Relaxed surfaces of LiS2Er2N (P-3m1)

Miller indices refer to the conventional cell with roughly a = 3.7 Å, c = 8.9 Å. A slab's termination, or an adsorbate's site, needn't be the most stable one. Unless it was free, the lattice is the bulk crystal's, which may come from another functional.

A (01-12) slab (10 Er, 5 Li, 5 N and 10 S atoms), relaxed in r2SCAN:
30
Lattice="3.6467 0 0 0 11.0293 0 0 0 25.8143" pbc="T T F"
S 1.823 1.956 7.42
Li 0 0.107 7.721
S 1.823 9.02 7.652
Er 0 3.795 7.795
Er 0 7.114 8.001
N 1.823 5.53 8.05
Li 1.823 1.746 10.15
Er 1.823 5.547 10.327
N 0 7.315 10.337
S 0 10.924 10.288
S 0 3.6 10.355
Er 1.823 9.012 10.357
Er 0 7.438 12.847
S 1.823 1.713 12.85
Li 0 3.617 12.907
N 1.823 9.132 12.907
S 1.823 5.521 12.964
Er 0 10.826 12.967
Er 1.823 1.688 15.487
S 0 3.634 15.46
S 0 7.339 15.526
Er 1.823 9.252 15.457
N 0 10.948 15.477
Li 1.823 5.489 15.664
Er 0 0.12 17.813
N 1.823 1.705 17.764
Er 0 3.44 18.02
Li 0 7.128 18.094
S 1.823 9.243 18.163
S 1.823 5.279 18.394

A (01-13) slab (20 Er, 10 Li, 10 N and 20 S atoms), relaxed in r2SCAN:
60
Lattice="7.2934 0 0 -1.8233 13.0964 0 0 0 26.1817" pbc="T T F"
Li 5.47 12.506 7.917
S -0.01 11.029 7.981
S 3.654 11.03 7.981
Er 1.824 9.286 8.718
Er 5.469 9.26 8.733
S 0.004 4.127 9.102
S 3.647 4.138 9.108
N 0.01 7.731 9.081
N 3.632 7.734 9.08
Er 1.824 6.027 9.154
Er 5.478 6.004 9.155
Li 1.866 2.463 9.786
Li 5.429 2.462 9.787
S 0 0.41 10.117
S 3.647 0.411 10.177
Er 0.023 11.65 10.62
Er 3.623 11.65 10.62
N 5.47 9.938 10.97
N 1.823 9.971 10.969
Er -0.003 8.22 11.307
Er 3.65 8.219 11.307
S 1.823 6.325 11.702
S 5.471 6.323 11.699
Li 0.005 4.496 11.796
Li 3.644 4.505 11.797
S 1.816 2.703 12.276
S 5.478 2.704 12.276
Er 0 0.833 12.795
Er 3.647 0.838 12.803
N 0 12.26 13.091
N 3.647 12.26 13.091
Er 1.823 10.591 13.387
Er 5.47 10.586 13.379
S 0.007 8.72 13.906
S 3.639 8.72 13.906
Li 1.819 6.928 14.386
Li 5.473 6.918 14.384
S 0 5.098 14.48
S 3.645 5.101 14.482
Er 1.826 3.204 14.874
Er 5.467 3.205 14.875
N 0.001 1.452 15.213
N 3.647 1.485 15.212
Er -0.023 12.87 15.562
Er 3.671 12.87 15.562
S 5.47 11.013 16.004
S 1.824 11.014 16.065
Li -0.043 8.96 16.396
Li 3.688 8.962 16.395
Er -0.001 5.396 17.028
Er 3.638 5.42 17.027
N 1.813 3.693 17.101
N 5.485 3.689 17.101
S 1.819 7.297 17.08
S 5.47 7.286 17.073
Er 3.648 2.164 17.449
Er 0 2.138 17.463
S 1.833 0.395 18.201
S 5.463 0.393 18.201
Li 1.824 12.014 18.265

A (0001) slab (8 Er, 4 Li, 4 N and 8 S atoms), relaxed in r2SCAN:
24
Lattice="3.6467 0 0 0 6.3163 0 0 0 33.3632" pbc="T T F"
Li 0 0.036 8.221
S 0 2.111 9.22
S 1.823 5.263 9.169
Er 1.823 1.077 10.813
Er 0 4.19 10.807
N 1.823 3.171 12.143
N 0 6.303 12.18
Er 0 2.1 13.524
Er 1.823 5.267 13.501
S 1.823 1.055 15.12
S 0 4.208 15.12
Li 1.823 3.172 16.673
Li 0 6.303 16.69
S 0 2.104 18.243
S 1.823 5.267 18.243
Er 1.823 1.058 19.839
Er 0 4.207 19.862
N 1.823 3.171 21.183
N 0 6.303 21.221
Er 0 2.081 22.55
Er 1.823 5.284 22.556
S 1.823 1.047 24.144
S 0 4.211 24.194
Li 1.823 3.122 25.142

A (10-12) slab (10 Er, 5 Li, 5 N and 10 S atoms), relaxed in r2SCAN with the first 10 atoms held:
30
Lattice="3.6467 0 0 0 11.0293 0 0 0 27.5402" pbc="T T F"
S 1.823 3.117 12.013
Er 0 8.805 12.133
Er 1.823 0.594 12.818
S 0 6.281 12.939
Li 0 3.795 13.77
N 1.823 9.31 13.77
S 0 1.309 14.602
Er 1.823 6.996 14.722
Er 0 9.814 15.407
S 1.823 4.473 15.528
Er 1.823 1.557 7.217
S 0 3.343 7.358
S 0 10.299 7.614
Li 0 8.027 8.58
N 1.823 1.528 9.29
Er 1.823 10.504 9.687
Er 0 2.427 10.049
S 1.823 7.832 10.228
N 0 10.893 11.341
Li 1.823 5.605 11.584
Li 1.823 1.985 15.957
N 0 7.726 16.199
S 1.823 10.787 17.312
Er 0 5.163 17.491
Er 1.823 8.116 17.853
N 1.823 6.062 18.25
Li 0 10.592 18.961
S 0 8.32 19.927
S 0 4.247 20.183
Er 1.823 6.033 20.323

A (01-11) slab (20 Er, 10 Li, 10 N and 20 S atoms), relaxed in r2SCAN:
60
Lattice="7.2934 0 0 -1.8233 9.5773 0 0 0 30.1875" pbc="T T F"
S 1.808 2.093 7.819
S 5.486 2.094 7.812
Li -0.001 0.629 7.883
Er -0.001 3.721 8.719
Er 3.649 3.65 8.704
N 1.82 5.287 9.47
N 5.472 5.286 9.472
Er 3.636 6.756 9.843
Er 0.01 6.778 9.854
S 5.466 8.733 9.906
S 1.827 8.696 10.015
Li 1.897 0.988 10.283
Li 5.398 0.986 10.285
S -0.001 2.747 11.113
S 3.648 2.741 11.116
Er 1.821 4.611 11.638
Er 5.472 4.623 11.638
N -0.007 6.34 12.138
N 3.653 6.336 12.137
Er 1.825 7.957 12.621
Er 5.469 7.955 12.642
S 1.822 0.221 13.065
S 5.472 0.222 13.066
Li -0.001 2.015 13.583
Li 3.648 2.013 13.591
S 1.823 3.888 14.164
S 5.47 3.885 14.169
Er -0.002 5.772 14.579
Er 3.648 5.771 14.576
N 1.824 7.387 15.124
N 5.47 7.397 15.064
Er 0.002 9.013 15.609
Er 3.645 9.013 15.611
S 0 1.319 16.024
S 3.646 1.322 16.019
Li 1.825 3.192 16.605
Li 5.469 3.194 16.596
S 0.001 4.986 17.122
S 3.645 4.985 17.121
Er 1.825 6.83 17.545
Er 5.468 6.827 17.566
N 0.007 8.444 18.049
N 3.64 8.449 18.05
Er 0.002 0.596 18.549
Er 3.645 0.584 18.549
S 1.825 2.46 19.074
S 5.469 2.466 19.072
Li -0.074 4.219 19.905
Li 3.719 4.221 19.903
S 5.466 6.089 20.173
S 1.828 6.052 20.282
Er -0.01 8.006 20.333
Er 3.657 8.028 20.345
N 1.822 9.498 20.715
N 5.474 9.497 20.718
Er 1.825 1.486 21.469
Er 5.468 1.557 21.483
Li 1.824 4.578 22.305
S 0.016 3.114 22.369
S 3.631 3.113 22.375

A (11-22) slab (14 Er, 7 Li, 7 N and 14 S atoms), relaxed in r2SCAN with the first 16 atoms held:
42
Lattice="6.3163 0 0 0 9.7493 0 0 0 27.6393" pbc="T T F"
Er 4.211 1.575 11.623
N 0 2.829 12.129
Li 3.158 7.703 12.129
Er 2.105 4.082 12.634
S 5.264 9.152 12.713
S 4.211 5.573 13.235
Er 1.053 0.893 13.314
N 3.158 2.147 13.82
Li 0 7.021 13.82
Er 5.264 3.4 14.325
S 2.105 8.47 14.404
S 1.053 4.89 14.926
Er 4.211 0.211 15.005
N 0 1.465 15.511
Li 3.158 6.339 15.511
Er 2.105 2.718 16.016
S 2.202 3.105 7.336
Er 4.487 3.04 8.453
Er 1.883 5.102 9.1
S 5.29 0.689 9.198
S 4.093 6.553 9.17
Li 3.562 8.816 9.169
N 6.277 3.937 9.287
Er 1.132 2.204 9.848
N 3.175 3.409 10.523
Li 0.043 8.461 10.64
Er 5.249 4.843 10.943
S 2.151 9.719 10.952
S 1.095 6.303 11.402
S 5.221 7.74 16.238
S 4.165 4.324 16.688
Er 1.067 9.199 16.696
Li 6.273 5.581 16.999
N 3.142 0.884 17.116
Er 5.185 2.089 17.791
N 0.039 0.356 18.352
S 1.026 3.604 18.441
Li 2.754 5.227 18.471
S 2.223 7.49 18.469
Er 4.433 8.94 18.54
Er 1.83 1.253 19.187
S 4.114 1.188 20.303
